Relaxed structures from a DFT study of one Ar atom in hydrogenated amorphous silicon carbonitride (SiCN:H) with 21% H (modelled as Si46N32C26H28)

They can include metastable forms, forms that only their symmetry keeps from distorting, and reference structures, such as a clean host or a free molecule. Many lattices were held, and may come from another functional. Learned potentials proposed many of the starting structures, and made any amorphous part.

A cell of the film with one added Ar (1 Ar, 26 C, 28 H, 32 N and 46 Si atoms), relaxed in r2SCAN+rVV10:
133
Lattice="11.3335 0.0023 -0.0803 0.0021 11.3326 0.0532 -0.0801 0.0533 11.3846" pbc="T T T"
C 6.925 3.207 0.134
H 10.316 8.055 0.113
N 0.319 1.189 0.207
H 0.256 5.031 0.405
Si 2.731 4.59 0.598
H 6.828 4.149 0.688
Si 10.494 4.099 0.82
H 2.667 10.935 0.811
C 2.529 2.882 1.048
H 8.449 5.572 1.016
Ar 4.055 8.365 1.177
N 7.05 0.029 1.27
N 4.885 1.446 1.324
N 9.171 1.544 1.351
Si 6.513 1.789 1.42
C 10.167 10.436 1.444
Si 10.853 1.14 1.648
H 1.548 3.048 1.642
C 9.079 4.983 1.693
N 11.198 3.062 1.968
Si 8.632 11.323 1.967
C 2.594 5.461 2.248
H 10.548 9.718 2.188
Si 3.717 2.192 2.32
H 9.585 5.724 2.345
H 1.674 6.069 2.271
H 3.41 6.181 2.394
H 6.594 8.217 2.424
N 7.021 2.588 2.825
H 1.949 0.649 2.875
N 2.963 0.766 2.892
Si 8.067 4.07 3.031
H 6.073 5.344 2.979
H 8.252 8.31 3.032
C 7.195 8.324 3.336
H 2.317 8.537 3.332
C 11.194 0.935 3.598
Si 10.916 2.842 3.624
N 4.203 3.36 3.619
C 6.749 5.124 3.833
C 8.276 11.258 3.768
Si 2.728 4.369 3.886
N 4.939 9.987 3.948
Si 7.856 1.769 4.136
Si 6.758 9.999 4.113
C 9.146 3.17 4.273
N 2.502 8.488 4.333
Si 3.765 11.311 4.25
C 1.304 3.306 4.54
Si 10.109 11.002 4.491
Si 6.906 6.928 4.572
Si 5.687 3.674 4.677
H 4.651 0.998 4.799
H 2.41 6.459 4.799
Si 4.204 8.654 4.857
N 10.843 9.383 4.878
Si 1.191 1.379 5.004
N 2.926 5.612 5.079
N 5.214 7.215 5.112
N 6.72 2.244 5.419
C 2.255 11.165 5.394
Si 1.324 9.269 5.458
N 8.304 7.239 5.667
N 6.931 10.074 5.837
N 10.479 4.753 5.938
Si 9.833 8.208 5.873
N 9.679 0.171 6.017
Si 9.002 3.918 6.01
Si 4.284 6.013 6.052
H 10.892 7.227 6.057
Si 0.625 3.852 6.22
N 5.134 4.528 6.16
H 10.567 5.574 6.526
C 4.076 9.268 6.55
C 0.451 2.02 6.647
Si 8.372 10.558 6.649
H 3.323 3.072 6.715
N 7.751 4.882 6.875
N 1.523 8.503 6.966
Si 5.671 10.034 7.021
Si 3.068 10.802 7.009
Si 10.174 1.436 7.069
Si 7.358 1.886 7.065
N 8.935 2.586 7.079
Si 8.379 6.422 7.256
H 1.605 5.823 7.363
C 9.15 9.089 7.443
Si 6.199 4.347 7.507
H 9.801 6.408 7.636
N 7.69 0.29 7.716
C 3.175 2.718 7.74
C 1.208 4.865 7.702
N 3.855 6.639 7.702
Si 3.058 8.249 7.655
C 4.627 11.367 7.887
Si 1.64 1.683 8.016
H 10.092 9.358 7.988
C 6.233 2.678 8.159
H 0.271 5.089 8.236
Si 4.628 1.78 8.33
C 1.753 11.167 8.305
N 6.213 9.247 8.489
N 7.73 7.007 8.742
C 10.297 0.821 8.835
Si 7.828 8.707 8.834
Si 0.102 10.78 8.833
Si 2.258 3.947 8.895
N 5.596 4.886 9.1
Si 8.642 0.162 9.161
H 6.975 6.493 9.192
Si 4.358 6.059 9.284
N 3.326 9.062 9.321
Si 4.866 9.996 9.267
H 7.088 1.639 9.556
C 1.274 2.561 9.62
Si 5.883 3.285 9.902
Si 2.128 10.201 9.908
N 4.587 2.087 10.077
Si 10.947 2.09 10.127
H 2.144 6.035 10.142
H 4.852 7.165 10.123
C 2.895 5.218 10.221
N 0.342 9.803 10.196
C 8.474 9.851 10.2
C 7.746 1.168 10.272
N 5.415 10.721 10.71
N 9.855 3.296 10.752
C 2.75 0.072 11.136
Si 7.08 10.948 11.066
Si 4.439 0.754 11.177
Si 1.832 1.688 11.178
Si 10.163 9.565 11.198
Si 8.481 2.42 11.324

A cell of the film with one added Ar (1 Ar, 26 C, 28 H, 32 N and 46 Si atoms), relaxed in r2SCAN+rVV10:
133
Lattice="11.3335 0.0023 -0.0803 0.0021 11.3326 0.0532 -0.0801 0.0533 11.3846" pbc="T T T"
C 6.947 3.185 0.143
N 0.33 1.199 0.276
H 0.157 5.143 0.377
Si 2.814 4.582 0.616
H 6.86 4.125 0.698
Si 10.443 4.186 0.798
H 2.685 10.923 0.807
H 8.367 5.606 1.035
Ar 2.01 8.25 0.978
C 2.564 2.879 1.06
N 7.089 0.035 1.256
N 4.904 1.431 1.335
N 9.223 1.472 1.335
Si 6.538 1.76 1.424
C 9.952 10.047 1.427
Si 10.898 1.426 1.704
H 1.628 3.095 1.662
C 9.021 5.02 1.691
Si 8.692 11.226 1.935
N 11.162 3.188 2.001
H 10.341 9.377 2.202
Si 3.749 2.179 2.338
C 2.615 5.439 2.266
H 9.53 5.768 2.334
H 1.626 5.925 2.268
H 3.333 6.257 2.414
H 6.515 8.214 2.429
N 7.055 2.579 2.814
H 1.955 0.643 2.857
N 2.966 0.769 2.897
Si 8.048 4.081 3.037
H 6.045 5.333 2.994
H 8.2 8.297 2.954
C 7.161 8.312 3.313
H 2.322 8.564 3.346
C 11.193 1 3.577
N 4.221 3.344 3.646
Si 10.913 2.932 3.681
C 8.298 11.247 3.745
C 6.731 5.121 3.843
Si 2.761 4.37 3.909
N 4.928 9.973 3.924
Si 7.876 1.764 4.128
Si 6.759 9.993 4.089
Si 3.764 11.298 4.247
C 9.14 3.204 4.29
N 2.502 8.485 4.344
Si 10.117 11.023 4.46
C 1.317 3.335 4.563
Si 6.898 6.932 4.564
Si 5.697 3.673 4.707
H 4.662 0.978 4.792
H 2.424 6.46 4.812
Si 4.203 8.655 4.859
N 10.858 9.409 4.867
Si 1.2 1.401 5.003
N 2.943 5.615 5.098
N 5.217 7.221 5.128
N 6.733 2.245 5.415
C 2.251 11.176 5.389
Si 1.324 9.274 5.46
N 8.306 7.244 5.641
Si 9.834 8.225 5.843
N 6.921 10.098 5.815
N 9.685 0.2 5.993
Si 9.008 3.934 6.03
N 10.493 4.761 5.961
H 10.892 7.239 6.011
Si 4.298 6.022 6.071
N 5.143 4.533 6.183
Si 0.64 3.868 6.254
H 10.577 5.595 6.532
C 4.073 9.283 6.544
Si 8.373 10.577 6.614
C 0.459 2.034 6.654
H 3.325 3.1 6.743
N 7.76 4.896 6.883
N 1.525 8.505 6.968
Si 5.666 10.054 7.008
Si 3.066 10.815 7.006
Si 10.18 1.446 7.075
Si 7.366 1.893 7.065
N 8.943 2.599 7.091
Si 8.384 6.445 7.237
H 1.618 5.831 7.408
C 9.143 9.101 7.405
Si 6.214 4.357 7.525
H 9.807 6.442 7.616
N 7.7 0.297 7.698
C 1.214 4.875 7.744
N 3.869 6.65 7.718
Si 3.062 8.261 7.658
C 4.624 0.048 7.832
C 3.177 2.733 7.763
Si 1.645 1.688 8.03
H 10.083 9.371 7.955
C 6.24 2.684 8.163
Si 4.634 1.789 8.339
H 0.274 5.104 8.271
C 1.756 11.179 8.301
N 6.201 9.253 8.466
N 7.728 7.022 8.717
C 10.305 0.825 8.844
Si 7.815 8.72 8.798
Si 0.103 10.779 8.828
Si 2.264 3.944 8.929
Si 8.648 0.151 9.147
N 5.615 4.892 9.121
H 6.991 6.497 9.181
Si 4.376 6.069 9.297
N 3.329 9.069 9.317
Si 4.864 9.999 9.263
H 7.104 1.643 9.547
C 1.281 2.551 9.649
Si 5.903 3.279 9.914
Si 2.121 10.201 9.901
N 4.603 2.086 10.09
Si 10.953 2.077 10.157
C 2.924 5.212 10.246
H 2.178 6.036 10.197
H 4.847 7.172 10.159
N 0.343 9.796 10.174
C 8.458 9.843 10.155
C 7.753 1.155 10.259
N 5.416 10.706 10.716
N 9.859 3.29 10.773
C 2.757 0.07 11.135
Si 7.089 10.932 11.056
Si 4.452 0.744 11.183
Si 1.845 1.678 11.203
H 10.231 7.93 11.167
Si 10.1 9.415 11.152
Si 8.495 2.381 11.329

A cell of the film with one added Ar (1 Ar, 26 C, 28 H, 32 N and 46 Si atoms), relaxed in r2SCAN+rVV10:
133
Lattice="11.3335 0.0023 -0.0803 0.0021 11.3326 0.0532 -0.0801 0.0533 11.3846" pbc="T T T"
Si 8.589 2.316 -0.007
H 11.198 5.379 0.115
H 10.309 7.998 0.074
C 6.923 3.131 0.16
N 0.361 1.269 0.298
Si 2.941 4.545 0.609
H 6.777 4.055 0.723
Si 10.332 4.324 0.712
H 2.665 10.913 0.824
H 8.082 5.438 0.921
C 2.669 2.894 1.009
N 7.074 0.009 1.259
N 4.877 1.351 1.374
N 9.279 1.5 1.398
Si 6.483 1.747 1.431
C 10.152 10.339 1.439
Si 10.867 0.778 1.605
C 8.825 4.996 1.591
H 0.876 3.521 1.87
N 11.21 3.637 2.018
Si 8.611 11.304 1.996
C 2.848 5.482 2.229
H 9.238 5.846 2.155
H 1.961 6.127 2.169
H 10.503 9.6 2.175
Si 3.701 2.178 2.333
H 3.688 6.171 2.415
H 6.564 8.2 2.437
N 7.035 2.539 2.816
H 1.944 0.631 2.896
N 2.955 0.75 2.919
Si 8.009 4.053 3.016
H 6.03 5.323 3.022
H 8.239 8.277 3.017
Ar 11.193 6.864 3.131
C 7.187 8.299 3.337
H 2.338 8.52 3.336
C 11.215 0.97 3.519
Si 10.912 2.908 3.547
N 4.226 3.31 3.668
C 8.28 11.239 3.784
Si 2.787 4.373 3.865
C 6.721 5.096 3.863
N 4.944 9.956 3.94
Si 7.863 1.761 4.141
Si 6.756 9.973 4.124
C 9.149 3.176 4.237
N 2.513 8.484 4.341
Si 3.773 11.284 4.256
C 1.321 3.302 4.497
Si 10.122 11.031 4.492
Si 6.906 6.906 4.584
Si 5.676 3.657 4.725
H 4.67 0.955 4.812
H 2.427 6.438 4.811
Si 4.21 8.634 4.866
N 10.861 9.427 4.892
Si 1.223 1.392 4.977
N 2.942 5.592 5.098
N 5.223 7.202 5.133
N 6.739 2.238 5.431
C 2.258 11.157 5.401
Si 1.341 9.282 5.466
N 8.32 7.237 5.661
N 6.934 10.077 5.844
N 10.496 4.755 5.913
Si 9.838 8.229 5.872
N 9.679 0.208 6.008
Si 9.017 3.923 5.99
Si 4.292 6.002 6.078
H 10.903 7.257 6.062
Si 0.646 3.853 6.19
N 5.139 4.516 6.202
H 10.588 5.573 6.504
C 0.474 2.021 6.631
C 4.08 9.26 6.554
Si 8.38 10.574 6.642
H 3.339 3.061 6.74
N 7.762 4.88 6.869
N 1.531 8.503 6.97
Si 5.672 10.025 7.027
Si 3.075 10.796 7.016
Si 10.197 1.456 7.079
Si 7.381 1.892 7.075
N 8.956 2.601 7.075
Si 8.399 6.414 7.247
H 1.608 5.815 7.37
C 9.157 9.104 7.432
Si 6.217 4.342 7.537
H 9.823 6.405 7.625
N 7.715 0.296 7.725
C 1.221 4.846 7.69
N 3.87 6.636 7.718
Si 3.064 8.238 7.663
C 3.193 2.706 7.764
C 4.638 11.351 7.896
Si 1.649 1.686 8.029
H 10.102 9.372 7.973
C 6.252 2.667 8.174
H 0.276 5.054 8.219
Si 4.647 1.759 8.345
C 1.762 11.166 8.315
N 6.222 9.238 8.49
N 7.751 7.001 8.732
Si 7.836 8.7 8.816
Si 0.113 10.792 8.841
C 10.321 0.839 8.859
Si 2.271 3.95 8.909
N 5.615 4.87 9.134
Si 8.669 0.157 9.164
H 6.995 6.49 9.184
Si 4.365 6.05 9.308
N 3.326 9.051 9.33
Si 4.871 9.973 9.279
H 7.151 1.655 9.576
C 1.283 2.563 9.642
Si 5.894 3.248 9.922
Si 2.137 10.196 9.918
N 4.626 2.029 10.087
H 4.876 7.158 10.146
Si 10.965 2.118 10.174
C 2.911 5.217 10.213
H 2.134 6.008 10.163
N 0.335 9.8 10.2
C 8.487 9.831 10.187
C 7.778 1.139 10.292
N 5.417 10.675 10.734
N 9.825 3.292 10.758
C 2.738 0.061 11.15
Si 10.158 9.501 11.148
Si 7.086 10.923 11.053
Si 4.438 0.714 11.201
Si 1.884 1.735 11.22

A cell of the film with one added Ar (1 Ar, 26 C, 28 H, 32 N and 46 Si atoms), relaxed in r2SCAN+rVV10:
133
Lattice="11.3335 0.0023 -0.0803 0.0021 11.3326 0.0532 -0.0801 0.0533 11.3846" pbc="T T T"
C 6.911 3.219 0.136
N 0.297 1.188 0.216
H 10.255 8.141 0.276
H 0.411 4.886 0.459
Si 2.619 4.598 0.594
H 6.813 4.163 0.685
Si 10.514 4.064 0.844
H 2.661 10.921 0.831
H 8.495 5.585 1.018
C 2.5 2.881 1.063
N 7.027 0.043 1.279
N 4.868 1.457 1.332
N 9.147 1.564 1.364
Si 6.494 1.804 1.425
C 10.152 10.49 1.473
Si 10.83 1.125 1.661
H 1.529 3.012 1.673
C 9.115 4.992 1.702
Si 8.599 0.017 1.933
N 11.185 3.026 1.993
C 2.559 5.484 2.247
H 10.528 9.758 2.204
Si 3.699 2.204 2.325
H 1.651 6.104 2.312
H 9.615 5.725 2.367
H 3.395 6.196 2.352
H 6.522 8.239 2.423
N 7.004 2.6 2.832
H 1.935 0.652 2.873
N 2.946 0.782 2.913
Si 8.066 4.074 3.035
H 6.064 5.334 2.965
H 8.199 8.311 2.996
C 7.148 8.332 3.321
H 2.296 8.544 3.338
C 11.174 0.921 3.616
Si 10.899 2.821 3.646
N 4.187 3.371 3.62
C 6.737 5.13 3.826
C 8.245 11.264 3.783
Si 2.71 4.378 3.886
N 4.905 9.981 3.95
Si 7.831 1.773 4.145
Si 6.726 10 4.119
C 9.13 3.164 4.282
N 2.474 8.479 4.341
Si 3.742 11.31 4.262
C 1.295 3.293 4.538
Si 10.085 10.997 4.505
Si 6.872 6.935 4.558
Si 5.671 3.679 4.675
H 4.631 0.989 4.82
H 2.385 6.462 4.807
Si 4.175 8.649 4.865
N 10.816 9.379 4.887
Si 1.176 1.364 5.01
N 2.899 5.614 5.087
N 5.186 7.211 5.115
N 6.698 2.247 5.425
C 2.235 11.152 5.407
Si 1.298 9.26 5.469
N 8.264 7.25 5.652
N 6.901 10.069 5.845
N 10.469 4.741 5.936
Si 9.804 8.202 5.873
N 9.652 0.165 6.029
Si 8.987 3.913 6.016
H 10.862 7.215 6.037
Si 4.257 6.01 6.061
Si 0.617 3.834 6.209
N 5.112 4.526 6.161
H 10.56 5.562 6.523
C 4.051 9.255 6.562
C 0.435 2.006 6.651
H 3.312 3.049 6.72
Si 8.344 10.553 6.657
N 7.725 4.874 6.866
N 1.497 8.489 6.977
Si 5.646 10.02 7.036
Si 3.047 10.79 7.023
Si 10.156 1.43 7.076
Si 7.339 1.884 7.071
N 8.918 2.583 7.087
Si 8.334 6.424 7.229
H 1.528 5.819 7.383
C 9.126 9.083 7.448
Si 6.175 4.34 7.507
H 9.756 6.412 7.562
N 7.667 0.286 7.726
C 3.164 2.694 7.744
C 1.197 4.824 7.688
N 3.83 6.63 7.716
Si 3.032 8.238 7.669
C 4.607 11.35 7.904
Si 1.623 1.669 8.023
H 10.071 9.363 7.985
C 6.213 2.673 8.165
H 0.241 4.958 8.209
Si 4.616 1.764 8.34
C 1.732 11.153 8.321
N 6.194 9.238 8.506
N 7.711 6.998 8.732
C 10.277 0.819 8.842
Si 7.811 8.699 8.844
Si 2.25 3.929 8.893
Si 0.08 10.776 8.853
N 5.578 4.882 9.103
Si 8.621 0.162 9.169
H 6.961 6.481 9.187
Si 4.332 6.047 9.301
N 3.302 9.051 9.342
Si 4.845 9.982 9.289
H 7.078 1.644 9.562
C 1.262 2.548 9.626
Ar 10.981 6.687 9.781
Si 5.864 3.283 9.907
Si 2.109 10.196 9.93
N 4.577 2.076 10.086
Si 10.934 2.084 10.133
H 2.127 6.022 10.099
C 2.865 5.203 10.218
H 4.819 7.148 10.158
N 0.313 9.812 10.228
C 8.455 9.852 10.215
C 7.733 1.172 10.282
N 5.394 10.709 10.733
N 9.853 3.304 10.764
Si 7.06 10.952 11.078
C 2.733 0.066 11.156
Si 4.423 0.749 11.192
Si 1.812 1.683 11.194
Si 10.135 9.61 11.24
Si 8.467 2.432 11.332

A cell of the film with one added Ar (1 Ar, 26 C, 28 H, 32 N and 46 Si atoms), relaxed in r2SCAN+rVV10:
133
Lattice="11.3335 0.0023 -0.0803 0.0021 11.3326 0.0532 -0.0801 0.0533 11.3846" pbc="T T T"
C 6.945 3.205 0.131
H 10.32 8.044 0.107
N 0.334 1.168 0.201
H 0.312 4.983 0.401
Ar 6.754 7.123 0.36
Si 2.731 4.58 0.579
H 6.854 4.145 0.687
Si 10.533 4.068 0.82
H 2.692 10.912 0.808
C 2.543 2.874 1.04
H 8.523 5.542 1.013
N 7.065 0.023 1.268
N 4.903 1.441 1.321
N 9.189 1.533 1.349
Si 6.53 1.784 1.417
C 10.177 10.423 1.441
Si 10.871 1.12 1.644
H 1.562 3.031 1.641
C 9.135 4.956 1.701
N 11.231 3.028 1.965
Si 8.645 11.314 1.965
C 2.608 5.472 2.219
H 1.672 6.055 2.248
H 10.556 9.703 2.184
Si 3.734 2.191 2.312
H 3.409 6.219 2.345
H 9.641 5.697 2.353
H 6.497 8.26 2.501
N 7.04 2.584 2.823
H 1.965 0.647 2.866
N 2.978 0.77 2.893
Si 8.095 4.061 3.029
H 6.1 5.337 2.967
H 8.208 8.31 2.958
C 7.181 8.335 3.349
H 2.345 8.551 3.318
C 11.211 0.92 3.595
Si 10.935 2.824 3.621
N 4.222 3.362 3.605
C 6.774 5.122 3.824
C 8.29 11.252 3.767
Si 2.747 4.371 3.865
N 4.949 9.984 3.939
Si 7.873 1.762 4.134
Si 6.771 10.003 4.122
Si 3.778 11.308 4.247
C 9.167 3.155 4.271
N 2.519 8.484 4.322
C 1.325 3.3 4.529
Si 10.122 10.995 4.489
Si 6.921 6.927 4.569
Si 5.707 3.671 4.666
H 4.665 0.993 4.8
H 2.426 6.462 4.776
Si 4.219 8.651 4.852
N 10.857 9.38 4.873
Si 1.209 1.37 4.997
N 2.938 5.612 5.057
N 5.228 7.209 5.107
N 6.737 2.241 5.415
Si 1.339 9.266 5.447
C 2.27 11.158 5.391
N 8.326 7.234 5.654
N 6.937 10.08 5.842
N 10.493 4.748 5.924
Si 9.849 8.206 5.866
N 9.688 0.169 6.012
Si 9.018 3.91 6.003
Si 4.292 6.006 6.035
N 5.146 4.522 6.148
H 10.908 7.225 6.055
Si 0.639 3.845 6.207
H 10.585 5.569 6.511
C 4.09 9.262 6.546
C 0.465 2.013 6.637
Si 8.382 10.559 6.647
H 3.338 3.06 6.711
N 7.763 4.876 6.862
N 1.535 8.497 6.953
Si 5.68 10.03 7.026
Si 3.081 10.793 7.007
Si 10.188 1.432 7.065
Si 7.372 1.885 7.065
N 8.951 2.584 7.081
Si 8.397 6.414 7.238
H 1.619 5.809 7.36
C 9.163 9.088 7.434
Si 6.209 4.345 7.498
H 9.817 6.398 7.628
Si 3.067 8.241 7.645
N 7.702 0.289 7.716
C 3.187 2.705 7.735
C 1.216 4.851 7.693
N 3.85 6.624 7.675
C 4.638 11.359 7.893
Si 1.652 1.669 8.007
H 10.106 9.359 7.978
C 6.244 2.678 8.156
H 0.278 5.075 8.224
Si 4.642 1.773 8.33
C 1.763 11.156 8.299
N 6.224 9.239 8.492
N 7.74 7.002 8.715
C 10.31 0.811 8.828
Si 7.843 8.701 8.822
Si 0.112 10.767 8.826
Si 2.26 3.928 8.886
N 5.604 4.89 9.095
H 6.975 6.49 9.147
Si 8.655 0.156 9.158
Si 4.338 6.041 9.256
N 3.333 9.054 9.316
Si 4.875 9.983 9.273
H 7.101 1.634 9.555
C 1.286 2.54 9.614
Si 5.896 3.284 9.9
Si 2.139 10.192 9.905
N 4.607 2.077 10.077
Si 10.962 2.07 10.122
H 2.143 6.015 10.12
H 4.747 7.181 10.072
C 2.889 5.195 10.203
N 0.353 9.792 10.191
C 8.489 9.845 10.192
C 7.758 1.16 10.271
N 9.877 3.281 10.75
N 5.425 10.701 10.72
C 2.767 0.059 11.134
Si 7.093 10.938 11.064
Si 4.456 0.743 11.176
Si 1.845 1.674 11.175
Si 10.174 9.555 11.191
Si 8.499 2.411 11.323

A cell of the film (26 C, 28 H, 32 N and 46 Si atoms), relaxed in r2SCAN+rVV10:
132
Lattice="11.3335 0.0023 -0.0803 0.0021 11.3326 0.0532 -0.0801 0.0533 11.3846" pbc="T T T"
Si 8.599 2.319 -0.008
H 11.236 5.362 0.117
H 10.31 7.999 0.07
C 6.941 3.151 0.158
N 0.369 1.268 0.301
Si 2.899 4.566 0.619
H 6.82 4.084 0.714
Si 10.358 4.322 0.722
H 2.673 10.917 0.825
C 2.673 2.904 1.007
H 8.165 5.556 1.012
N 7.077 0.023 1.252
N 4.885 1.366 1.372
N 9.286 1.503 1.397
Si 6.491 1.766 1.427
C 10.151 10.34 1.436
Si 10.871 0.776 1.605
C 8.89 5.029 1.641
H 0.891 3.492 1.879
N 11.227 3.627 2.028
Si 8.612 11.309 1.993
C 2.714 5.489 2.246
H 1.734 5.997 2.213
H 10.499 9.598 2.17
Si 3.705 2.189 2.329
H 9.382 5.814 2.251
H 3.453 6.285 2.426
H 6.554 8.204 2.432
N 7.046 2.553 2.812
H 1.949 0.64 2.889
N 2.96 0.76 2.917
Si 8.027 4.063 3.027
H 6.04 5.318 3.011
H 8.23 8.275 3.009
C 7.179 8.301 3.331
H 2.322 8.493 3.333
C 11.217 0.963 3.519
Si 10.917 2.9 3.554
N 4.224 3.327 3.66
C 8.279 11.24 3.781
Si 2.771 4.37 3.872
C 6.725 5.099 3.859
N 4.939 9.957 3.938
Si 7.865 1.764 4.137
Si 6.752 9.973 4.121
C 9.156 3.169 4.243
N 2.506 8.471 4.336
Si 3.77 11.287 4.253
C 1.324 3.289 4.507
Si 10.123 11.021 4.484
Si 6.898 6.907 4.577
Si 5.677 3.664 4.719
H 4.666 0.957 4.816
H 2.408 6.427 4.828
Si 4.204 8.632 4.861
N 10.855 9.399 4.856
Si 1.223 1.384 4.981
N 2.935 5.586 5.105
N 5.216 7.2 5.128
N 6.738 2.239 5.426
C 2.255 11.149 5.396
Si 1.336 9.268 5.456
N 8.31 7.232 5.652
Si 9.837 8.211 5.847
N 6.935 10.075 5.84
N 10.501 4.749 5.911
N 9.698 0.187 6.009
Si 9.022 3.917 5.992
H 10.901 7.231 6.01
Si 4.288 6.001 6.078
Si 0.648 3.845 6.195
N 5.142 4.519 6.198
H 10.594 5.57 6.498
C 0.477 2.014 6.636
C 4.077 9.258 6.55
Si 8.385 10.563 6.637
H 3.345 3.064 6.745
N 7.768 4.875 6.869
N 1.526 8.5 6.967
Si 5.672 10.023 7.022
Si 3.075 10.794 7.013
Si 10.201 1.445 7.077
Si 7.381 1.887 7.07
N 8.959 2.59 7.069
Si 8.399 6.415 7.24
H 1.594 5.815 7.375
C 9.162 9.089 7.42
Si 6.22 4.342 7.534
H 9.824 6.412 7.61
N 7.722 0.291 7.718
C 1.217 4.841 7.695
N 3.867 6.636 7.718
Si 3.06 8.238 7.662
C 3.197 2.708 7.769
C 4.64 11.351 7.892
Si 1.655 1.686 8.031
H 10.107 9.36 7.96
C 6.258 2.667 8.172
H 0.271 5.039 8.225
Si 4.653 1.759 8.346
C 1.767 11.165 8.315
N 6.224 9.236 8.486
N 7.753 6.998 8.727
Si 7.839 8.697 8.81
Si 0.118 10.79 8.84
C 10.326 0.837 8.859
Si 2.273 3.952 8.913
N 5.613 4.871 9.129
Si 8.673 0.156 9.16
H 6.999 6.485 9.181
Si 4.364 6.051 9.308
N 3.329 9.051 9.329
Si 4.874 9.973 9.276
H 7.167 1.667 9.568
C 1.289 2.562 9.644
Si 5.902 3.255 9.921
Si 2.142 10.198 9.919
N 4.638 2.032 10.088
H 2.129 6.022 10.147
H 4.879 7.158 10.145
Si 10.972 2.117 10.176
C 2.902 5.229 10.217
N 0.34 9.8 10.201
C 8.489 9.832 10.181
C 7.787 1.145 10.287
N 5.422 10.677 10.73
N 9.838 3.296 10.765
Si 7.09 10.93 11.048
Si 10.159 9.502 11.145
C 2.746 0.064 11.151
Si 4.446 0.718 11.202
Si 1.892 1.739 11.222

A cell of the film (26 C, 28 H, 32 N and 46 Si atoms), relaxed in r2SCAN+rVV10:
132
Lattice="11.3335 0.0023 -0.0803 0.0021 11.3326 0.0532 -0.0801 0.0533 11.3846" pbc="T T T"
C 6.927 3.206 0.135
H 10.316 8.056 0.117
N 0.32 1.189 0.208
H 0.257 5.027 0.4
Si 2.737 4.593 0.594
H 6.833 4.149 0.687
Si 10.495 4.098 0.818
H 2.674 10.922 0.816
H 8.452 5.574 1.016
C 2.528 2.887 1.051
N 7.051 0.032 1.272
N 4.885 1.448 1.329
N 9.172 1.544 1.352
Si 6.514 1.79 1.423
C 10.167 10.437 1.445
Si 10.854 1.138 1.648
H 1.547 3.054 1.645
C 9.082 4.983 1.692
N 11.2 3.062 1.967
Si 8.633 11.324 1.968
C 2.598 5.484 2.235
H 10.547 9.718 2.189
Si 3.718 2.198 2.323
H 9.591 5.723 2.343
H 1.653 6.05 2.255
H 3.386 6.243 2.364
H 6.558 8.218 2.43
N 7.023 2.589 2.827
H 1.948 0.654 2.874
N 2.961 0.776 2.898
Si 8.069 4.071 3.032
H 6.074 5.342 2.979
H 8.233 8.305 3.002
C 7.182 8.322 3.328
H 2.327 8.553 3.327
C 11.196 0.937 3.598
Si 10.918 2.845 3.623
N 4.206 3.366 3.619
C 6.751 5.125 3.834
C 8.277 11.257 3.769
Si 2.736 4.383 3.882
N 4.933 9.98 3.935
Si 7.857 1.77 4.138
Si 6.755 9.997 4.109
Si 3.765 11.308 4.248
C 9.149 3.171 4.275
N 2.503 8.487 4.33
C 1.309 3.314 4.536
Si 10.111 11.004 4.492
Si 6.905 6.929 4.571
Si 5.69 3.676 4.68
H 4.657 0.989 4.797
H 2.415 6.468 4.8
Si 4.204 8.653 4.856
N 10.845 9.385 4.878
Si 1.195 1.381 5.002
N 2.929 5.62 5.081
N 5.216 7.216 5.116
N 6.721 2.246 5.42
C 2.256 11.165 5.395
Si 1.325 9.269 5.456
N 8.304 7.241 5.664
N 6.926 10.076 5.834
N 10.48 4.754 5.941
Si 9.833 8.209 5.871
N 9.678 0.172 6.016
Si 9.004 3.919 6.011
Si 4.287 6.016 6.056
H 10.892 7.227 6.052
Si 0.628 3.854 6.218
N 5.136 4.529 6.163
H 10.568 5.573 6.531
C 4.076 9.268 6.55
C 0.453 2.021 6.645
Si 8.369 10.56 6.645
H 3.328 3.069 6.718
N 7.752 4.883 6.876
N 1.526 8.498 6.962
Si 5.67 10.034 7.025
Si 3.069 10.801 7.01
Si 10.175 1.437 7.069
Si 7.358 1.887 7.067
N 8.936 2.587 7.081
Si 8.379 6.424 7.253
H 1.611 5.821 7.365
C 9.148 9.09 7.44
Si 6.2 4.348 7.51
H 9.802 6.413 7.632
N 7.689 0.29 7.715
C 3.177 2.714 7.742
C 1.212 4.863 7.702
N 3.86 6.641 7.708
Si 3.059 8.249 7.657
C 4.627 11.363 7.894
Si 1.641 1.681 8.015
H 10.091 9.365 7.982
C 6.233 2.678 8.161
H 0.275 5.089 8.237
Si 4.63 1.776 8.334
C 1.754 11.165 8.306
N 6.214 9.246 8.492
N 7.732 7.006 8.741
C 10.298 0.82 8.835
Si 7.829 8.706 8.834
Si 0.102 10.78 8.834
Si 2.259 3.943 8.895
N 5.598 4.886 9.105
Si 8.641 0.161 9.161
H 6.98 6.492 9.192
Si 4.358 6.059 9.291
N 3.324 9.058 9.327
Si 4.865 9.989 9.276
H 7.087 1.637 9.557
C 1.276 2.557 9.621
Si 5.884 3.283 9.905
Si 2.129 10.2 9.912
N 4.592 2.08 10.082
Si 10.948 2.087 10.128
H 2.145 6.03 10.138
H 4.841 7.16 10.15
C 2.895 5.213 10.218
N 0.342 9.802 10.197
C 8.476 9.85 10.201
C 7.745 1.164 10.273
N 5.412 10.708 10.724
N 9.855 3.294 10.751
C 2.751 0.068 11.142
Si 7.079 10.944 11.069
Si 4.441 0.748 11.184
Si 1.833 1.687 11.183
Si 10.164 9.565 11.199
Si 8.482 2.417 11.324
